Relaxed point defects in In6S7 (P21/m)

Each is one defect in a periodic cell, named by the atoms that it adds and removes. Nearby atoms may have rearranged, and its site needn't be the most stable one. Unless it was free, the lattice is the bulk crystal's, which may come from another functional.

One In vacancy (In35S42, charge +1), loosely relaxed in r2SCAN:
77
Lattice="-9.1677 3.9061 0.0056 0 11.7183 0 3.6003 3.9061 -17.0132" pbc="T T T"
In 0.454 6.879 -16.57
In 0.445 10.692 -16.571
In 0.401 14.635 -16.604
S -4.201 10.752 -16.529
S -4.212 14.685 -16.541
S -4.24 18.595 -16.505
S -1.054 12.624 -15.686
S -1.021 16.667 -15.646
S -0.968 8.779 -15.446
In -5.789 16.548 -15.262
In -5.823 8.768 -15.249
In -5.767 12.686 -15.2
S 1.918 6.818 -14.455
S 1.9 10.723 -14.455
S 1.86 14.608 -14.513
In -1.409 6.805 -13.2
S -4.199 8.78 -13.2
In -1.34 10.777 -13.193
S -4.16 12.683 -13.179
In -1.225 14.643 -13.2
S -4.202 16.601 -13.195
In -4.912 6.833 -11.718
In -4.913 10.731 -11.712
In -4.906 14.641 -11.722
S 0.287 4.889 -11.417
S 0.252 8.81 -11.436
S 0.29 12.729 -11.433
In 1.716 6.877 -10.554
In 1.734 10.757 -10.558
In 1.757 2.956 -10.499
S -2.883 14.653 -10.058
S -2.884 6.842 -10.049
S -2.931 10.744 -10.011
In -1.181 4.899 -9.288
In -1.198 8.803 -9.279
In -1.207 12.71 -9.288
S -5.703 16.597 -8.587
S 0.362 2.92 -8.386
S 0.387 6.866 -8.39
S -5.772 8.723 -8.378
S 0.362 10.784 -8.415
S -5.761 12.758 -8.43
In -4.137 6.817 -7.692
In -4.202 10.746 -7.654
In -4.14 14.671 -7.684
S -2.466 4.897 -7.002
S -2.496 8.795 -6.998
S -2.514 12.715 -6.964
In -7.218 16.616 -6.582
In -7.181 12.574 -6.333
In -7.061 8.795 -6.175
S -5.594 6.691 -5.425
S -5.594 10.758 -5.44
S -5.632 14.791 -5.431
In -0.529 4.916 -5.249
In -0.602 8.783 -5.234
In -0.504 12.724 -5.238
S -1.434 2.966 -3.894
S -1.486 6.825 -3.881
S -1.438 10.767 -3.892
In -3.982 12.597 -3.767
In -5.28 4.882 -3.578
S -7.61 12.728 -2.651
S -7.65 4.888 -2.581
S -7.658 8.797 -2.645
In 0.028 2.991 -1.778
In 0.08 6.874 -1.831
In 0.03 10.682 -1.775
S -4.679 6.645 -1.68
S -4.639 10.725 -1.66
S -4.728 3.066 -1.644
In -6.053 8.751 -0.755
S -1.493 1.003 -0.616
S -1.517 8.759 -0.58
In -6.117 12.612 -0.637
S -1.49 4.864 -0.516
In -6.206 4.888 -0.335

One In vacancy (In35S42, charge +3), relaxed in r2SCAN:
77
Lattice="-9.1677 3.9061 0.0056 0 11.7183 0 3.6003 3.9061 -17.0132" pbc="T T T"
In 0.598 6.862 -16.742
S -4.162 10.717 -16.472
In 0.542 10.702 -16.526
In 0.52 14.613 -16.505
S -4.131 14.686 -16.507
S -4.172 18.542 -16.516
S -0.993 12.599 -15.621
S -0.898 16.795 -15.453
S -0.88 8.652 -15.357
In -5.713 8.718 -15.252
In -5.628 12.789 -15.255
In -5.741 16.551 -15.219
S 2.041 6.852 -14.502
S 1.958 10.711 -14.424
S 1.946 14.623 -14.443
In -0.274 6.834 -13.439
In -1.488 14.602 -13.289
S -4.177 8.778 -13.177
In -1.511 10.729 -13.221
S -4.157 16.598 -13.163
S -4.194 12.661 -13.135
In -4.948 6.832 -11.756
In -4.992 10.695 -11.705
In -4.969 14.642 -11.749
S 0.083 5.022 -11.611
S 0.098 8.652 -11.6
S 0.135 12.711 -11.566
In 1.643 2.902 -10.682
In 1.664 10.844 -10.618
In 1.689 6.863 -10.434
S -3.001 14.654 -10.07
S -3.032 6.834 -10.027
S -3.031 10.734 -10.019
In -1.309 12.707 -9.36
In -1.345 4.92 -9.334
In -1.361 8.769 -9.324
S 0.245 2.99 -8.594
S 0.227 10.711 -8.574
S -5.838 16.589 -8.587
S 0.218 6.845 -8.431
S -5.86 8.746 -8.36
S -5.858 12.738 -8.391
In -4.232 6.825 -7.664
In -4.231 14.667 -7.694
In -4.28 10.747 -7.622
S -2.565 4.886 -6.992
S -2.571 8.794 -6.985
S -2.56 12.72 -6.997
In -7.236 16.619 -6.509
In -7.129 8.828 -6.157
In -7.171 12.613 -6.202
S -5.637 6.707 -5.399
S -5.624 10.75 -5.381
S -5.65 14.8 -5.405
In -0.611 4.906 -5.265
In -0.657 8.781 -5.262
In -0.581 12.725 -5.292
S -1.431 10.775 -3.885
S -1.398 2.949 -3.85
S -1.458 6.827 -3.845
In -3.999 12.594 -3.756
In -5.234 4.921 -3.57
S -7.535 8.797 -2.616
S -7.522 12.715 -2.615
S -7.585 4.872 -2.542
In 0.178 6.87 -1.861
In 0.151 2.992 -1.797
In 0.082 10.652 -1.825
S -4.696 3.055 -1.635
S -4.637 6.615 -1.561
S -4.575 10.853 -1.48
In -5.961 8.799 -0.703
S -1.419 0.983 -0.571
S -1.407 4.879 -0.519
S -1.444 8.768 -0.543
In -6.086 12.715 -0.509
In -6.157 4.854 -0.287

One In vacancy (In35S42, charge -1), loosely relaxed in r2SCAN:
77
Lattice="-9.1677 3.9061 0.0056 0 11.7183 0 3.6003 3.9061 -17.0132" pbc="T T T"
In 0.487 6.849 -16.484
In 0.48 10.74 -16.496
S -4.134 10.757 -16.456
S -4.151 14.672 -16.459
In 0.476 14.655 -16.507
S -4.136 18.579 -16.473
S -0.981 8.785 -15.47
S -0.995 12.694 -15.518
S -0.969 16.61 -15.475
In -5.726 8.765 -15.279
In -5.732 12.667 -15.273
In -5.735 16.574 -15.28
S 1.985 6.806 -14.426
S 1.973 10.716 -14.435
S 1.971 14.626 -14.449
In -1.457 6.829 -13.188
S -4.203 8.768 -13.16
In -1.442 10.739 -13.209
S -4.203 12.676 -13.164
In -1.445 14.634 -13.217
S -4.204 16.582 -13.164
In -4.998 6.813 -11.723
In -4.997 10.722 -11.727
In -4.999 14.628 -11.729
S 0.212 4.895 -11.426
S 0.213 8.802 -11.422
S 0.217 12.705 -11.437
In 1.662 2.945 -10.533
In 1.668 6.851 -10.524
In 1.67 10.758 -10.524
S -2.979 6.832 -10.042
S -2.981 10.743 -10.041
S -2.974 14.646 -10.043
In -1.283 4.888 -9.285
In -1.282 8.796 -9.282
In -1.278 12.704 -9.292
S -5.855 8.787 -8.584
S -5.862 12.699 -8.607
S -5.839 16.596 -8.607
S 0.264 2.936 -8.415
S 0.269 6.838 -8.409
S 0.267 10.757 -8.41
In -4.278 6.838 -7.71
In -4.291 10.75 -7.716
In -4.286 14.641 -7.72
S -2.587 4.887 -6.978
S -2.6 8.803 -7.001
S -2.588 12.701 -6.986
In -7.157 8.779 -6.382
In -7.204 12.661 -6.416
In -7.17 16.622 -6.426
S -5.723 10.738 -5.559
S -5.759 14.638 -5.577
S -5.708 6.837 -5.542
In -0.549 4.916 -5.281
In -0.609 8.805 -5.293
In -0.545 12.697 -5.277
S -1.362 2.947 -3.872
S -1.408 6.854 -3.869
S -1.411 10.752 -3.872
In -4.088 4.993 -3.802
In -4.082 12.576 -3.8
S -7.561 4.902 -2.589
S -7.596 8.812 -2.588
S -7.56 12.715 -2.584
In 0.151 2.944 -1.757
In 0.135 6.865 -1.773
In 0.146 10.76 -1.782
S -4.609 2.92 -1.509
S -4.581 6.82 -1.537
S -4.587 10.728 -1.55
S -1.45 0.964 -0.572
S -1.458 4.858 -0.558
In -6.009 8.769 -0.63
S -1.446 8.77 -0.565
In -6.038 4.889 -0.544
In -6.034 12.652 -0.543

One In vacancy (In35S42, charge -3), loosely relaxed in r2SCAN:
77
Lattice="-9.1677 3.9061 0.0056 0 11.7183 0 3.6003 3.9061 -17.0132" pbc="T T T"
In 0.508 6.85 -16.503
In 0.367 10.868 -16.455
In 0.408 14.595 -16.499
S -4.111 18.55 -16.485
S -4.141 10.608 -16.382
S -4.19 14.775 -16.407
S -0.95 8.767 -15.463
S -1.007 12.73 -15.442
S -0.942 16.629 -15.448
In -5.701 8.819 -15.325
In -5.668 12.678 -15.309
In -5.739 16.553 -15.324
S 1.968 10.689 -14.475
S 2.047 14.65 -14.494
S 1.995 6.844 -14.435
In -1.427 10.833 -13.333
In -1.434 14.556 -13.318
In -1.481 6.829 -13.242
S -4.196 12.676 -13.151
S -4.219 16.59 -13.15
S -4.202 8.764 -13.134
In -5.029 6.818 -11.756
In -5.007 10.715 -11.742
In -5 14.636 -11.745
S 0.193 4.9 -11.412
S 0.208 8.805 -11.416
S 0.21 12.701 -11.412
In 1.649 2.953 -10.536
In 1.649 6.854 -10.547
In 1.676 10.754 -10.511
S -2.972 6.831 -10.071
S -2.977 10.75 -10.054
S -2.982 14.639 -10.061
In -1.314 4.889 -9.255
In -1.302 8.79 -9.296
In -1.3 12.707 -9.29
S -5.788 8.775 -8.681
S -5.908 16.585 -8.665
S -5.849 12.71 -8.63
S 0.273 2.953 -8.404
S 0.283 6.834 -8.402
S 0.246 10.745 -8.406
In -4.248 6.767 -7.738
In -4.267 10.76 -7.735
In -4.273 14.694 -7.722
S -2.628 4.878 -7
S -2.603 8.785 -7.001
S -2.589 12.712 -6.997
In -7.215 8.765 -6.617
In -7.237 12.687 -6.467
In -7.217 16.581 -6.464
S -5.782 6.815 -5.651
S -5.788 10.736 -5.655
S -5.801 14.636 -5.614
In -0.612 8.782 -5.279
In -0.565 12.723 -5.282
In -0.11 4.901 -4.794
S -1.409 10.765 -3.898
S -1.349 2.928 -3.825
S -1.392 6.851 -3.817
In -3.96 4.904 -3.743
In -4.045 12.606 -3.644
In -4.58 8.768 -3.403
S -7.623 8.817 -2.719
S -7.558 4.876 -2.597
S -7.575 12.739 -2.594
In 0.12 10.764 -1.76
In 0.239 2.943 -1.689
In 0.209 6.859 -1.717
S -4.605 2.92 -1.513
S -4.518 6.665 -1.537
S -4.632 10.854 -1.526
S -1.475 0.932 -0.597
S -1.364 4.796 -0.576
S -1.508 8.814 -0.61
In -6.052 4.912 -0.521
In -6.075 12.669 -0.493

One In vacancy (In35S42, charge +2, atomic moments summing to 0.7 μB), loosely relaxed in r2SCAN:
77
Lattice="-9.1677 3.9061 0.0056 0 11.7183 0 3.6003 3.9061 -17.0132" pbc="T T T"
In 0.613 6.843 -16.709
S -4.142 10.704 -16.451
In 0.549 10.744 -16.453
In 0.537 14.621 -16.462
S -4.118 14.701 -16.479
S -4.147 18.55 -16.515
S -0.988 12.661 -15.52
S -0.884 16.767 -15.385
S -0.877 8.637 -15.336
In -5.666 8.715 -15.264
In -5.625 12.78 -15.267
In -5.72 16.549 -15.228
S 2.063 6.838 -14.481
S 1.98 10.709 -14.387
S 1.996 14.629 -14.422
In -0.257 6.834 -13.421
In -1.515 14.637 -13.262
S -4.157 8.772 -13.167
In -1.529 10.723 -13.199
S -4.154 16.598 -13.154
S -4.19 12.664 -13.141
In -4.968 6.832 -11.763
In -4.992 14.64 -11.754
In -5.015 10.696 -11.734
S 0.091 5.035 -11.572
S 0.11 8.653 -11.571
S 0.126 12.717 -11.556
In 1.641 2.901 -10.655
In 1.641 10.832 -10.628
In 1.718 6.859 -10.374
S -3.029 10.736 -10.052
S -3.023 14.653 -10.069
S -3.055 6.839 -10.028
In -1.327 12.705 -9.357
In -1.378 4.922 -9.317
In -1.383 8.774 -9.318
S 0.218 2.993 -8.582
S 0.211 10.711 -8.572
S -5.886 16.596 -8.626
S -5.911 8.792 -8.473
S -5.901 12.695 -8.491
S 0.175 6.847 -8.415
In -4.297 6.843 -7.69
In -4.308 10.746 -7.673
In -4.289 14.653 -7.717
S -2.625 4.887 -6.985
S -2.614 8.798 -6.992
S -2.594 12.715 -7.014
In -7.256 16.605 -6.506
In -7.185 8.821 -6.253
In -7.204 12.645 -6.272
S -5.734 6.766 -5.51
S -5.687 10.749 -5.463
S -5.735 14.72 -5.517
In -0.636 4.905 -5.271
In -0.665 8.777 -5.275
In -0.599 12.722 -5.302
S -1.423 10.775 -3.876
S -1.392 2.939 -3.84
S -1.462 6.829 -3.839
In -4.048 12.555 -3.772
In -4.86 4.95 -3.676
S -7.481 4.886 -2.583
S -7.525 8.811 -2.574
S -7.518 12.703 -2.594
In 0.204 2.951 -1.806
In 0.166 6.87 -1.835
In 0.152 10.713 -1.848
S -4.667 2.973 -1.568
S -4.591 6.677 -1.437
S -4.562 10.831 -1.441
S -1.398 0.971 -0.559
In -5.943 8.782 -0.641
S -1.392 4.861 -0.509
S -1.427 8.778 -0.523
In -6.055 12.714 -0.488
In -6.107 4.837 -0.349

One In vacancy (In35S42, charge -2, atomic moments summing to 0.7 μB), relaxed in r2SCAN:
77
Lattice="-9.1677 3.9061 0.0056 0 11.7183 0 3.6003 3.9061 -17.0132" pbc="T T T"
In 0.483 6.851 -16.539
In 0.379 10.886 -16.467
In 0.402 14.571 -16.491
S -4.127 18.55 -16.517
S -4.168 10.61 -16.408
S -4.192 14.77 -16.433
S -0.963 8.8 -15.54
S -1.041 12.724 -15.498
S -0.962 16.603 -15.523
In -5.713 8.814 -15.327
In -5.692 12.678 -15.307
In -5.723 16.546 -15.313
S 1.961 6.837 -14.468
S 1.964 10.697 -14.472
S 2.042 14.641 -14.506
In -1.454 6.85 -13.254
In -1.42 10.848 -13.334
In -1.444 14.565 -13.321
S -4.209 12.678 -13.152
S -4.208 8.761 -13.137
S -4.207 16.588 -13.141
In -4.996 6.815 -11.727
In -4.976 10.712 -11.716
In -4.976 14.637 -11.717
S 0.198 4.903 -11.433
S 0.22 8.804 -11.434
S 0.218 12.702 -11.428
In 1.653 2.958 -10.565
In 1.657 6.852 -10.572
In 1.675 10.757 -10.524
S -2.944 6.831 -10.051
S -2.957 10.75 -10.041
S -2.965 14.641 -10.033
In -1.277 4.893 -9.254
In -1.259 8.795 -9.297
In -1.266 12.704 -9.288
S -5.747 8.765 -8.634
S -5.809 12.695 -8.556
S -5.853 16.606 -8.577
S 0.302 2.956 -8.416
S 0.321 6.83 -8.411
S 0.281 10.75 -8.403
In -4.213 6.784 -7.697
In -4.236 10.746 -7.709
In -4.248 14.689 -7.694
S -2.568 4.883 -6.965
S -2.555 8.785 -7.004
S -2.554 12.71 -6.988
In -7.185 8.766 -6.583
In -7.17 12.661 -6.387
In -7.143 16.598 -6.371
S -5.716 10.686 -5.566
S -5.715 6.868 -5.541
S -5.746 14.628 -5.546
In -0.58 8.781 -5.288
In -0.539 12.712 -5.298
In -0.246 4.911 -4.957
S -1.35 2.927 -3.853
S -1.41 10.754 -3.92
In -3.94 4.873 -3.821
S -1.409 6.86 -3.839
In -3.987 12.654 -3.741
In -5.161 8.758 -3.034
S -7.732 8.807 -2.721
S -7.569 4.889 -2.628
S -7.593 12.722 -2.615
In 0.113 10.769 -1.791
In 0.155 2.889 -1.679
In 0.129 6.898 -1.706
S -4.624 2.919 -1.554
S -4.496 6.678 -1.61
S -4.567 10.853 -1.614
S -1.495 0.924 -0.623
S -1.392 4.82 -0.589
In -6.09 4.904 -0.559
S -1.519 8.808 -0.607
In -6.103 12.661 -0.537

One S vacancy (In36S41, charge +2), relaxed in r2SCAN:
77
Lattice="-9.1677 3.9061 0.0056 0 11.7183 0 3.6003 3.9061 -17.0132" pbc="T T T"
S -4.278 14.803 -16.564
S -4.272 18.467 -16.581
In 0.47 6.834 -16.499
S -4.091 10.744 -16.499
In 0.331 14.809 -16.372
In 0.356 10.591 -16.287
S -0.968 12.703 -15.486
S -1.073 16.671 -15.462
S -1.075 8.711 -15.448
In -5.733 8.771 -15.278
In -5.728 12.651 -15.264
In -5.525 16.594 -15.099
S 1.962 6.806 -14.455
S 2.034 10.785 -14.486
S 2 14.552 -14.539
S -4.21 8.754 -13.188
S -4.2 12.689 -13.182
In -1.447 14.623 -13.058
In -1.409 6.833 -13.031
In -1.492 10.748 -13.043
S -4.12 16.583 -13.043
In -4.985 6.851 -11.658
In -5.011 10.715 -11.741
In -4.986 14.596 -11.652
S 0.218 4.89 -11.398
S 0.22 8.805 -11.391
S 0.215 12.697 -11.4
In 1.663 2.939 -10.5
In 1.673 6.854 -10.489
In 1.667 10.757 -10.489
S -2.958 6.849 -10.009
S -2.965 10.729 -10.045
S -2.948 14.633 -10.017
In -1.271 4.889 -9.253
In -1.281 12.684 -9.258
In -1.275 8.799 -9.247
S -5.851 8.791 -8.619
S -5.851 12.686 -8.612
S -5.843 16.588 -8.612
S 0.266 2.931 -8.376
S 0.275 6.842 -8.367
S 0.276 10.75 -8.362
In -4.305 6.839 -7.721
In -4.303 10.735 -7.733
In -4.302 14.638 -7.717
S -2.622 4.887 -6.96
S -2.623 12.691 -6.955
S -2.621 8.798 -6.946
In -7.25 8.775 -6.493
In -7.241 12.677 -6.486
In -7.246 16.581 -6.486
S -5.796 6.829 -5.595
S -5.794 10.728 -5.586
S -5.794 14.637 -5.58
In -0.598 4.894 -5.31
In -0.577 8.808 -5.283
In -0.598 12.733 -5.312
In -4.132 4.859 -3.903
In -4.198 8.794 -3.941
In -4.135 12.696 -3.863
S -1.39 2.955 -3.835
S -1.385 6.857 -3.805
S -1.396 10.759 -3.82
S -7.455 5.005 -2.644
S -7.427 8.705 -2.617
S -7.595 12.714 -2.647
In 0.311 6.703 -1.936
In 0.29 10.91 -1.943
In 0.125 2.951 -1.743
S -4.607 2.926 -1.54
S -4.404 6.841 -1.485
S -4.562 10.731 -1.495
S -1.437 0.957 -0.562
In -5.986 4.928 -0.593
S -1.399 4.885 -0.551
In -5.953 8.706 -0.564
In -6.092 12.704 -0.581

One S vacancy (In36S41, charge +1, atomic moments summing to 0.6 μB), relaxed in r2SCAN:
77
Lattice="-9.1677 3.9061 0.0056 0 11.7183 0 3.6003 3.9061 -17.0132" pbc="T T T"
S -4.204 14.703 -16.587
S -4.219 18.51 -16.601
In 0.49 6.835 -16.51
S -4.115 10.744 -16.489
In 0.35 14.813 -16.37
In 0.36 10.6 -16.304
S -0.916 12.709 -15.467
S -1.055 16.676 -15.46
S -1.028 8.709 -15.438
In -5.719 8.784 -15.29
In -5.718 12.667 -15.286
In -5.533 16.594 -15.136
S 1.978 6.821 -14.454
S 2.035 10.78 -14.489
S 2.009 14.59 -14.52
S -4.203 8.758 -13.155
S -4.199 12.69 -13.152
In -1.401 6.834 -13.069
In -1.496 10.745 -13.076
In -1.446 14.624 -13.09
S -4.136 16.582 -13.036
In -4.999 10.718 -11.727
In -4.97 6.85 -11.646
In -4.974 14.596 -11.641
S 0.22 4.889 -11.39
S 0.216 8.806 -11.386
S 0.214 12.699 -11.393
In 1.67 2.939 -10.506
In 1.675 6.855 -10.495
In 1.671 10.757 -10.497
S -2.941 6.848 -10
S -2.951 10.735 -10.036
S -2.934 14.637 -10.007
In -1.266 4.89 -9.242
In -1.273 8.801 -9.237
In -1.278 12.686 -9.246
S -5.835 8.793 -8.63
S -5.836 12.686 -8.614
S -5.824 16.589 -8.616
S 0.287 2.931 -8.369
S 0.294 6.843 -8.359
S 0.294 10.748 -8.356
In -4.291 6.842 -7.714
In -4.292 10.733 -7.723
In -4.289 14.639 -7.707
S -2.617 4.889 -6.95
S -2.614 8.799 -6.932
S -2.619 12.689 -6.948
In -7.265 8.778 -6.52
In -7.251 12.681 -6.5
In -7.257 16.58 -6.504
S -5.812 6.83 -5.613
S -5.81 10.724 -5.599
S -5.803 14.64 -5.587
In -0.589 4.893 -5.274
In -0.589 12.729 -5.279
In -0.564 8.805 -5.241
In -4.144 4.868 -3.865
In -4.231 8.78 -3.918
S -1.429 2.952 -3.836
S -1.417 6.856 -3.792
S -1.426 10.756 -3.808
In -4.138 12.692 -3.844
S -7.493 5.002 -2.7
S -7.458 8.69 -2.674
S -7.633 12.701 -2.683
In 0.307 6.683 -1.937
In 0.287 10.907 -1.946
In 0.116 2.944 -1.753
S -4.621 2.925 -1.539
S -4.465 6.845 -1.467
S -4.561 10.731 -1.494
S -1.461 0.958 -0.596
In -6.043 4.905 -0.567
S -1.43 4.88 -0.596
In -6.108 12.697 -0.589
In -6.008 8.745 -0.525

One interstitial In atom (In37S42, charge +1), loosely relaxed in r2SCAN:
79
Lattice="-9.1677 3.9061 0.0056 0 11.7183 0 3.6003 3.9061 -17.0132" pbc="T T T"
In 0.538 10.75 -16.608
In 0.524 6.786 -16.516
In 0.55 14.694 -16.509
S -4.119 18.564 -16.499
S -4.133 10.769 -16.412
S -4.14 14.643 -16.422
S -0.982 8.799 -15.582
S -0.963 12.697 -15.579
S -0.97 16.601 -15.454
In -5.751 12.67 -15.268
In -5.636 16.643 -15.27
In -5.763 8.779 -15.243
S 1.962 6.84 -14.401
S 1.993 10.766 -14.382
In -2.501 10.755 -14.324
S 2.064 14.622 -14.329
In -1.303 6.806 -13.181
S -4.134 8.823 -13.209
S -4.191 12.665 -13.17
S -4.041 16.568 -13.21
In -1.278 14.643 -13.122
In -0.171 10.755 -12.84
In -5.03 6.776 -11.859
In -4.969 10.724 -11.682
In -4.978 14.692 -11.75
S 0.271 4.876 -11.364
S 0.395 8.83 -11.243
S 0.403 12.668 -11.237
In 1.761 6.751 -10.377
In 1.811 3.022 -10.309
In 1.923 10.74 -10.08
S -2.964 6.84 -10.042
S -2.943 10.739 -10.016
S -2.944 14.629 -10.024
In -1.305 4.887 -9.281
In -1.297 8.778 -9.231
In -1.279 12.696 -9.218
S -5.892 8.771 -8.604
S -5.873 12.706 -8.581
S -5.869 16.578 -8.562
S 0.224 2.935 -8.313
S 0.245 6.836 -8.346
S 0.187 10.735 -8.227
In -4.234 6.833 -7.712
In -4.237 10.723 -7.692
In -4.233 14.642 -7.678
S -2.604 4.889 -6.954
S -2.605 8.775 -6.934
S -2.612 12.685 -6.936
In -7.236 8.767 -6.417
In -7.233 12.676 -6.403
In -7.221 16.593 -6.375
S -5.747 6.835 -5.592
S -5.762 10.72 -5.598
S -5.764 14.633 -5.568
In -0.578 4.912 -5.273
In -0.579 12.715 -5.267
In -0.569 8.792 -5.237
S -1.401 2.953 -3.871
In -4.07 4.904 -3.843
S -1.401 6.842 -3.84
In -4.077 8.824 -3.816
S -1.39 10.757 -3.845
In -4.125 12.694 -3.819
S -7.535 4.862 -2.65
S -7.573 8.826 -2.62
S -7.528 12.678 -2.574
In 0.167 2.924 -1.823
In 0.198 10.731 -1.806
In 0.151 6.853 -1.743
S -4.563 2.886 -1.557
S -4.635 6.844 -1.6
S -4.598 10.771 -1.573
In -6.008 4.825 -0.662
In -6.031 8.845 -0.642
S -1.433 0.953 -0.525
S -1.486 4.91 -0.518
S -1.41 8.768 -0.541
In -6.04 12.684 -0.508

One interstitial In atom (In37S42, charge +3), relaxed in r2SCAN:
79
Lattice="-9.1677 3.9061 0.0056 0 11.7183 0 3.6003 3.9061 -17.0132" pbc="T T T"
In 0.504 6.872 -16.551
In 0.519 10.77 -16.475
In 0.523 14.599 -16.481
S -4.209 10.741 -16.382
S -4.141 14.682 -16.442
S -3.995 18.566 -16.185
S -0.992 8.805 -15.51
S -0.974 16.614 -15.537
S -0.963 12.687 -15.441
In -5.733 8.718 -15.202
In -5.653 12.748 -15.241
In -5.757 16.594 -15.178
S 1.94 6.832 -14.385
S 1.979 10.717 -14.391
S 1.94 14.634 -14.354
In -2.453 6.818 -14.172
S -4.084 12.679 -13.164
S -4.169 8.733 -13.117
In -1.263 10.756 -13.086
In -1.221 14.619 -13.124
S -4.156 16.636 -13.121
In -0.118 6.843 -12.785
In -4.885 10.782 -11.654
In -4.854 14.569 -11.665
In -4.946 6.831 -11.591
S 0.311 12.692 -11.346
S 0.392 4.943 -11.223
S 0.421 8.734 -11.228
In 1.867 10.866 -10.351
In 1.791 2.842 -10.334
S -2.915 6.834 -9.963
In 1.985 6.829 -10.039
S -2.883 10.726 -9.963
S -2.899 14.649 -9.97
In -1.255 4.905 -9.166
In -1.238 8.779 -9.179
In -1.228 12.682 -9.226
S -5.829 16.59 -8.562
S -5.829 8.811 -8.527
S -5.818 12.66 -8.537
S 0.288 2.95 -8.33
S 0.327 10.726 -8.346
S 0.247 6.836 -8.201
In -4.195 14.648 -7.651
In -4.202 6.821 -7.639
In -4.2 10.735 -7.619
S -2.571 4.876 -6.88
S -2.572 8.781 -6.899
S -2.553 12.703 -6.924
In -7.186 8.778 -6.353
In -7.176 12.686 -6.355
In -7.182 16.576 -6.388
S -5.728 6.814 -5.555
S -5.707 14.643 -5.553
S -5.724 10.734 -5.508
In -0.525 4.891 -5.183
In -0.538 8.785 -5.237
In -0.539 12.739 -5.25
S -1.44 10.766 -3.901
S -1.371 2.935 -3.78
In -4.014 4.908 -3.804
S -1.357 6.853 -3.779
In -4.086 8.787 -3.792
In -4.038 12.702 -3.816
S -7.6 4.858 -2.504
S -7.521 8.791 -2.532
S -7.578 12.774 -2.529
In 0.215 6.85 -1.751
In 0.022 10.76 -1.849
In 0.174 2.962 -1.715
S -4.602 2.931 -1.548
S -4.584 6.864 -1.486
S -4.576 10.701 -1.51
In -6.012 4.906 -0.579
In -5.989 12.649 -0.603
S -1.411 0.896 -0.478
S -1.453 4.853 -0.479
In -6.054 8.791 -0.468
S -1.38 8.848 -0.498

One interstitial In atom (In37S42, charge -1), loosely relaxed in r2SCAN:
79
Lattice="-9.1677 3.9061 0.0056 0 11.7183 0 3.6003 3.9061 -17.0132" pbc="T T T"
In 0.386 6.801 -16.58
In 0.479 10.837 -16.607
S -4.074 10.976 -16.519
S -4.247 14.643 -16.479
In 0.385 14.603 -16.534
S -4.068 18.334 -16.547
S -1.263 8.815 -15.679
S -1.051 12.738 -15.543
S -1.016 16.571 -15.539
In -5.728 12.686 -15.283
In -5.699 16.634 -15.267
In 2.784 4.901 -15.099
In -3.697 8.745 -14.967
S 1.709 7.035 -14.331
S 2.097 10.751 -14.253
S 1.812 14.47 -14.297
In -0.87 10.825 -13.151
S -4.097 12.656 -13.216
In -1.446 14.585 -13.202
S -4.07 16.598 -13.206
In -1.057 6.751 -13.097
S -3.573 8.775 -12.462
In -5.282 14.633 -12.097
In -4.856 6.725 -11.662
In -4.869 10.818 -11.646
S 0.325 4.891 -11.341
S 0.311 8.791 -11.26
S 0.313 12.692 -11.272
In 1.787 2.938 -10.473
In 1.787 6.829 -10.402
In 1.817 10.756 -10.243
S -2.903 14.654 -10.036
S -2.87 6.747 -9.931
S -2.887 10.806 -9.928
In -1.253 4.817 -9.22
In -1.253 8.782 -9.214
In -1.279 12.76 -9.22
S -5.773 8.778 -8.676
S -5.834 12.699 -8.634
S -5.845 16.586 -8.616
S 0.363 2.946 -8.32
S 0.319 6.804 -8.3
S 0.252 10.752 -8.235
In -4.227 14.653 -7.772
In -4.215 6.807 -7.682
In -4.228 10.741 -7.691
S -2.586 4.855 -6.892
S -2.582 8.775 -6.937
S -2.605 12.717 -6.918
In -7.251 8.771 -6.59
In -7.255 12.69 -6.51
In -7.218 16.586 -6.455
S -5.772 6.844 -5.611
S -5.806 10.726 -5.645
S -5.767 14.628 -5.627
In -0.546 8.793 -5.255
In -0.557 12.73 -5.288
In -0.473 4.886 -5.194
In -3.968 4.912 -4.053
S -1.465 2.935 -3.911
S -1.463 6.845 -3.89
In -4.119 8.874 -3.925
S -1.431 10.767 -3.941
In -4.116 12.676 -3.925
S -7.721 8.799 -2.683
S -7.613 12.666 -2.724
S -7.759 4.897 -2.629
In 0.099 6.871 -1.809
S -4.645 6.952 -1.788
In 0.07 10.67 -1.805
S -4.622 2.859 -1.687
In -0.008 2.971 -1.731
S -4.717 10.735 -1.622
In -5.883 4.935 -1.044
In -6.136 8.8 -0.632
S -1.473 8.828 -0.575
In -6.131 12.661 -0.614
S -1.624 0.95 -0.538
S -1.569 4.815 -0.54
